Relaxed surfaces of Th2FeNiI (P-6m2)

Miller indices refer to the conventional cell with roughly a = 4.0 Å, c = 8.7 Å. A slab's termination, or an adsorbate's site, needn't be the most stable one. Unless it was free, the lattice is the bulk crystal's, which may come from another functional.

A (0001) slab (2 Fe, 2 I, 2 Ni and 4 Th atoms, net moment 3.3 μB), relaxed in r2SCAN with the first 4 atoms held:
10
Lattice="4.0668 0 0 -2.0334 3.5219 0 0 0 30.8504" pbc="T T F"
Ni 2.033 1.174 12.278
Fe 0 2.348 12.278
Th 0 0 14.104
I 0 2.348 16.747
I 0 2.348 7.996
Th 0 0 10.345
Th 0 0 19.365
Ni 2.033 1.174 21.159
Fe 0 2.348 21.272
Th 0 0 22.963

A (11-22) slab (6 Fe, 6 I, 6 Ni and 12 Th atoms, net moment 7.7 μB), relaxed in r2SCAN:
30
Lattice="7.0438 0 0 0 9.8187 0 0 0 26.3857" pbc="T T F"
Th 6.873 6.577 8.083
I 5.893 3.324 8.393
Fe 2.324 8.162 8.562
Ni 4.707 8.161 8.684
Th 6.963 9.719 9.46
Th 3.53 5.653 9.71
I 2.352 2.405 10.353
Ni 1.278 7.297 10.433
Fe 5.918 7.228 10.496
Th 3.501 8.988 11.141
Th 0.022 4.772 11.45
I 5.871 1.562 12.276
Fe 2.406 6.44 12.289
Ni 4.682 6.447 12.335
Th 0.025 8.145 13.01
Th 3.546 3.913 13.376
I 2.349 0.677 14.11
Ni 1.16 5.61 14.05
Fe 5.928 5.618 14.096
Th 3.543 7.286 14.936
Th 7.023 3.07 15.245
Fe 2.396 4.829 15.89
Ni 4.8 4.76 15.952
I 5.874 9.652 16.032
Th 0.008 6.405 16.676
Th 3.441 2.339 16.925
Ni 1.185 3.896 17.701
Fe 5.846 3.895 17.824
I 2.371 8.733 17.993
Th 3.351 5.48 18.303

A (10-11) slab (8 Fe, 8 I, 8 Ni and 16 Th atoms, net moment 13.2 μB), relaxed in r2SCAN with the first 16 atoms held:
40
Lattice="8.1335 0 0 2.0334 9.6058 0 0 0 28.7266" pbc="T T F"
Ni 4.067 7.454 12.179
Ni 8.134 7.454 12.179
Th 2.033 5.325 12.602
Th 6.1 5.325 12.602
I 4.067 2.436 12.725
I 8.134 2.436 12.725
Th 2.033 8.721 13.94
Th 6.1 8.721 13.94
Fe 4.067 6.593 14.363
Fe 8.134 6.593 14.363
Ni 2.033 6.162 15.456
Ni 6.1 6.162 15.456
Th 4.067 4.034 15.879
Th 8.134 4.034 15.879
I 2.033 1.144 16.002
I 6.1 1.144 16.002
Fe 4.065 9.06 7.905
Ni 1.981 8.705 8.965
Ni 6.15 8.702 8.962
I 2.033 3.835 9.335
I 6.1 3.823 9.36
Th 4.069 6.597 9.372
Th 8.131 6.615 9.523
Th 2.033 0.444 10.576
Th 6.099 0.344 10.67
Fe 2.101 7.94 11.041
Fe 6.032 7.943 11.042
Th 8.138 7.381 17.21
Th 4.067 7.363 17.295
Fe 2.136 5.264 17.664
Fe 6.004 5.27 17.665
Ni 8.136 4.82 18.653
Th 1.991 2.729 19.04
Th 6.142 2.73 19.041
Ni 4.07 4.581 19.054
I 2.023 9.374 19.437
I 6.103 9.459 19.493
Th 6.113 5.985 20.247
Th 2.029 5.978 20.251
Fe 8.132 3.939 20.832

A (10-10) slab (3 Fe, 3 I, 3 Ni and 6 Th atoms, net moment 4.2 μB), relaxed in r2SCAN with the first 5 atoms held:
15
Lattice="4.0668 0 0 0 8.9369 0 0 0 25.0118" pbc="T T F"
Th 2.033 1.825 11.332
Th 2.033 7.112 11.332
Fe 0 0 12.506
I 0 4.468 12.506
Ni 2.033 0 13.68
Th 0 1.659 8.131
Th 0 7.278 8.131
Fe 2.033 0 8.488
I 2.033 4.468 8.91
Ni 0 0 10.222
Th 0 1.861 14.901
Th 0 7.076 14.901
Fe 2.033 0 15.944
I 2.033 4.468 16.104
Ni 0 0 16.956

A (0001) slab (4 Fe, 4 I, 4 Ni and 8 Th atoms, net moment 6.7 μB), relaxed in r2SCAN:
20
Lattice="4.0668 0 0 0 7.0438 0 0 0 33.4938" pbc="T T F"
I 2.033 5.892 7.989
Th 2.033 3.547 10.475
Th 0 7.026 10.463
Fe 0 2.398 12.25
Ni 2.033 1.163 12.268
Ni 0 4.712 12.291
Fe 2.033 5.791 12.308
Th 0 0.043 14.098
Th 2.033 3.476 14.121
I 2.033 5.867 16.726
I 0 2.345 16.767
Th 2.033 3.565 19.396
Th 0 6.998 19.373
Ni 2.033 1.19 21.203
Fe 0 2.269 21.185
Ni 0 4.685 21.225
Fe 2.033 5.92 21.244
Th 0 0.025 23.019
Th 2.033 3.504 23.031
I 0 2.37 25.504

A (21-33) slab (9 Fe, 9 I, 9 Ni and 18 Th atoms, net moment 14 μB), relaxed in r2SCAN with the first 15 atoms held:
45
Lattice="9.8187 0 0 -0.8422 10.7266 0 0 0 25.9504" pbc="T T F"
Th 5.631 4.297 11.522
Fe 7.292 9.053 11.456
Th -0.023 0.769 11.796
Ni 7.292 6.74 11.861
I 2.383 5.583 12.064
Fe 7.292 2.114 12.671
Th 4.789 8.085 12.737
Th 8.953 4.558 13.011
Ni 6.45 10.528 13.076
I 1.541 9.372 13.279
Fe 6.45 5.903 13.887
Th 4.789 1.147 13.952
Th 8.111 8.346 14.226
Ni 6.45 3.59 14.292
I 1.541 2.434 14.494
Fe 8.92 8.077 7.811
Th 0.755 0.343 7.941
Th 7.572 3.548 8.012
I 4.239 4.726 8.24
Ni 8.972 5.804 8.338
Fe 9.102 1.627 9.051
Th 6.492 7.276 9.12
Th 0.845 3.876 9.444
Ni 8.091 9.754 9.384
I 3.378 8.722 9.478
Th 6.547 0.475 10.279
Fe 8.175 5.234 10.396
Th 0.013 7.72 10.446
Ni 8.089 2.936 10.717
I 3.276 1.724 10.784
Th 3.928 5.027 15.125
Fe 5.645 9.62 15.096
Th 8.031 1.394 15.484
Ni 5.631 7.33 15.563
I 0.668 6.244 15.766
Fe 5.369 2.783 16.33
Th 3.111 8.803 16.283
Th 7.202 5.171 16.641
Ni 5.35 0.394 16.667
I -0.094 10.015 17.088
Th 3.317 1.957 17.335
Ni 4.638 4.601 17.582
Fe 4.869 6.928 17.678
Th 6.255 9.354 17.668
I 9.41 3.049 18.128

A (11-23) slab (7 Fe, 7 I, 7 Ni and 14 Th atoms, net moment 10.2 μB), relaxed in r2SCAN with the first 12 atoms held:
35
Lattice="7.0438 0 0 3.5219 10.8203 0 0 0 27.7545" pbc="T T F"
Fe 2.348 5.089 12.198
Ni 4.696 5.089 12.198
Th 3.522 2.435 12.848
I 5.87 9.926 13.038
Th 7.044 6.596 13.227
Fe 5.87 3.942 13.877
Ni 8.218 3.942 13.877
Th 7.044 1.288 14.528
I 9.392 8.779 14.717
Th 3.522 5.45 14.906
Fe 2.348 2.796 15.557
Ni 4.696 2.796 15.557
I 5.858 2.982 7.778
Th 7.009 6.016 8.064
Ni 4.762 7.496 8.92
Fe 9.432 7.481 8.911
Th 3.537 4.764 9.536
I 2.397 1.501 9.648
Th 7.048 8.897 9.994
Fe 5.85 6.329 10.481
Ni 8.297 6.269 10.535
Th 7.054 3.594 11.112
I 5.879 0.312 11.368
Th 3.493 7.807 11.561
Th 3.489 0.074 16.244
I 5.879 7.581 16.422
Th 7.073 4.305 16.595
Ni 1.253 1.599 17.233
Fe 5.924 1.695 17.206
Th 3.422 9.862 17.782
Th 3.46 3.096 18.197
I 2.434 6.382 18.208
Ni 4.652 0.425 18.772
Fe 2.268 0.424 18.948
Th 6.803 1.882 19.65

A (21-32) slab (9 Fe, 9 I, 9 Ni and 18 Th atoms, net moment 11.1 μB), relaxed in r2SCAN with the first 15 atoms held:
45
Lattice="9.8187 0 0 3.3688 10.2187 0 0 0 26.2513" pbc="T T F"
I 4.909 4.046 11.637
Fe 11.503 9.155 11.637
Th 0.819 0.539 11.733
Th 8.157 5.403 11.967
Ni 10.661 7.005 12.063
Fe 8.976 2.705 12.913
I 5.752 7.815 12.913
Th 1.661 4.308 13.009
Th 9 9.172 13.242
Ni 8.134 0.555 13.338
I 3.225 1.365 14.189
Fe 9.819 6.474 14.189
Th 12.322 8.076 14.285
Th 6.473 2.721 14.518
Ni 8.976 4.324 14.614
Th 0.156 0.261 7.396
I 5.873 2.807 7.698
Fe 12.232 7.857 7.761
Th 9.106 4.189 8.224
Ni 11.424 5.739 8.383
Fe 10.006 1.8 9.048
I 6.69 6.664 8.964
Th 2.488 3.211 9.153
Th 9.869 7.943 9.4
Ni 12.341 9.523 9.548
I 4.143 0.228 10.315
Th 3.382 6.926 10.271
Th 7.406 1.592 10.47
Fe 10.643 5.294 10.522
Ni 9.781 3.207 10.877
Fe 7.293 0.031 15.37
I 4.1 5.134 15.656
Th 9.699 1.677 15.78
Th 7.294 6.605 15.778
Ni 9.816 8.094 15.835
Fe 8.072 3.944 16.716
I 4.804 8.908 16.925
Th 10.416 5.45 16.967
Th 4.747 0.02 17.067
Ni 7.075 1.604 17.138
Ni 8.028 6.044 18.148
Th 11.106 9.274 18.13
I 2.401 2.537 18.154
Th 6.233 3.797 18.193
Fe 9.214 8.116 18.176

A (11-20) slab (6 Fe, 6 I, 6 Ni and 12 Th atoms, net moment 8.3 μB), relaxed in r2SCAN:
30
Lattice="7.0438 0 0 0 8.9369 0 0 0 25.7869" pbc="T T F"
I 5.732 4.468 7.674
Fe 5.863 0 7.8
Ni 1.22 0 7.962
Th 3.505 1.715 8.02
Th 3.505 7.222 8.02
Th 7.008 1.827 9.773
I 2.296 4.468 9.774
Th 7.008 7.11 9.773
Ni 4.798 0 9.895
Fe 2.414 0 9.988
Th 3.546 1.859 11.849
Th 3.546 7.078 11.849
Ni 1.145 0 11.926
Fe 5.923 0 11.923
I 5.876 4.468 11.855
Fe 2.401 0 13.864
Ni 4.667 0 13.861
Th 0.024 1.859 13.938
I 2.354 4.468 13.932
Th 0.024 7.078 13.938
Fe 5.936 0 15.799
Ni 1.276 0 15.892
Th 3.486 1.827 16.014
I 5.818 4.468 16.012
Th 3.486 7.11 16.014
Ni 4.742 0 17.825
Th 7.027 1.715 17.767
Th 7.027 7.222 17.767
Fe 2.342 0 17.987
I 2.21 4.468 18.113

A (31-42) slab (11 Fe, 11 I, 11 Ni and 22 Th atoms, net moment 16 μB), relaxed in r2SCAN with the first 20 atoms held:
55
Lattice="11.3791 0 0 -2.6586 11.7879 0 0 0 25.4808" pbc="T T F"
Th 5.794 2.729 10.919
I 9.323 2.924 10.991
Fe 7.994 8.818 10.991
Ni -1.932 10.549 11.627
Th 2.927 4.85 11.699
Fe 5.814 5.52 11.945
Th 0.955 11.219 11.873
I 4.484 11.414 11.945
Ni 7.267 7.251 12.581
Th 0.747 1.552 12.653
Th -1.225 7.921 12.828
Fe 3.634 2.223 12.899
I 2.304 8.116 12.899
Ni 5.087 3.953 13.536
Th 7.287 10.042 13.607
Th 7.974 4.624 13.782
I 0.124 4.819 13.854
Fe -1.205 10.713 13.854
Ni 2.907 0.656 14.49
Th 5.107 6.745 14.562
Ni -2.418 11.179 7.858
Th 3.398 5.541 7.953
I 7.218 1.143 8.16
Th 3.774 0.979 8.426
Fe 6.228 7.28 8.442
Ni 7.736 9.139 8.621
I 2.378 9.509 8.937
Th 0.904 2.797 9.127
Fe 3.6 3.667 9.121
Th -1.029 9.444 9.258
Fe 1.375 0.353 9.586
Ni 5.268 5.449 9.702
I 0.196 6.187 9.714
Th 7.302 11.468 9.86
Th 8.042 6.162 9.993
Th 5.148 8.154 10.737
Ni 2.895 2.021 10.773
Th 5.712 1.285 14.772
Fe 7.97 7.498 14.794
I 9.255 1.533 14.895
Ni -1.884 9.171 15.446
Th 2.882 3.392 15.556
Th 0.919 9.657 15.613
Fe 5.91 4.062 15.77
I 4.517 10.002 15.936
Th 0.708 0.097 16.379
Ni 7.498 5.842 16.42
Th -1.172 6.516 16.504
Fe 3.481 0.519 16.713
I 2.345 6.641 16.775
Ni 4.859 2.414 17.052
Th 7.382 8.429 17.209
Th 7.635 3.458 17.336
Fe -1.189 9.277 17.629
I -0.058 3.348 17.758

A (21-33) slab (9 Fe, 9 I, 9 Ni and 18 Th atoms, net moment 14.1 μB), relaxed in r2SCAN with the first 20 atoms held:
45
Lattice="9.8187 0 0 -0.8422 10.7266 0 0 0 26.8319" pbc="T T F"
Fe 6.45 5.903 11.39
Th 4.789 1.147 11.456
Th 8.111 8.346 11.73
Ni 6.45 3.59 11.796
I 1.541 2.434 11.998
Fe 5.608 9.691 12.606
Th 3.947 4.935 12.671
Th 8.111 1.408 12.945
Ni 5.608 7.378 13.011
I 0.698 6.222 13.213
Fe 5.608 2.753 13.821
Th 3.104 8.724 13.887
Ni 5.608 0.44 14.226
Th 7.269 5.196 14.161
I -0.144 10.011 14.429
Fe 4.766 6.541 15.036
Th 3.104 1.786 15.102
Ni 4.766 4.229 15.442
Th 6.427 8.985 15.376
I -0.144 3.072 15.644
Th 6.385 0.477 8.239
I 3.203 1.717 8.191
Ni 7.889 4.021 8.283
Fe 7.232 8.843 9.039
Th 5.483 4.172 9.249
Ni 7.277 6.358 9.293
Th 9.594 0.713 9.548
I 2.391 5.616 9.479
Fe 7.46 2.219 9.71
Th 4.738 8.009 10.322
Th 8.892 4.494 10.614
Ni 6.454 10.475 10.598
I 1.572 9.384 10.785
Th 2.239 5.634 16.247
Fe 3.987 10.295 16.263
Th 6.406 2.035 16.526
Ni 3.863 7.955 16.657
I 8.813 6.809 16.991
Th 1.468 9.395 17.415
Fe 3.91 3.418 17.458
Th 5.535 5.936 17.63
Ni 3.876 1.055 17.748
I 7.896 10.65 18.238
Fe 3 7.291 18.68
Th 4.655 9.687 18.754

A (21-31) slab (8 Fe, 8 I, 8 Ni and 16 Th atoms, net moment 10.7 μB), relaxed in r2SCAN with the first 15 atoms held:
40
Lattice="9.8187 0 0 -4.211 9.9014 0 0 0 25.6647" pbc="T T F"
Ni 8.134 2.624 11.052
Th 3.104 9.672 11.222
I 1.541 6.501 11.272
Th 0.819 1.183 11.76
Fe 5.608 8.231 11.93
Ni 6.45 6.084 12.369
Th 5.631 3.23 12.539
I 4.067 0.059 12.588
Th -0.865 4.643 13.077
Fe 8.134 1.789 13.247
Ni 4.766 9.543 13.685
I 2.383 3.519 13.905
Th 3.947 6.689 13.855
Th -2.55 8.102 14.393
Fe 6.45 5.249 14.563
Th 0.757 0.195 7.797
Fe -3.115 7.546 7.997
Ni 7.407 5.313 8.519
I 0.769 9.45 8.561
Th 6.788 2.482 8.656
Fe 9.039 1.358 9.296
Th -0.022 3.965 9.254
I 3.269 3.066 9.738
Th 4.932 6.112 9.794
Ni 5.437 8.857 9.768
Th -1.684 7.651 10.341
Fe 7.304 4.788 10.697
Ni 7.291 3.113 14.917
Th 6.417 0.366 15.18
I 0.749 7.028 15.37
Th -0.105 1.718 15.782
Fe 4.686 8.723 15.866
Ni 5.525 6.399 16.331
Th 4.759 3.709 16.517
I 3.141 0.542 16.583
Th -1.934 4.902 17.146
Ni 7.809 0.483 17.324
Fe 7.135 2.786 17.269
Th 3.502 7.461 17.527
I 1.577 4.147 17.982
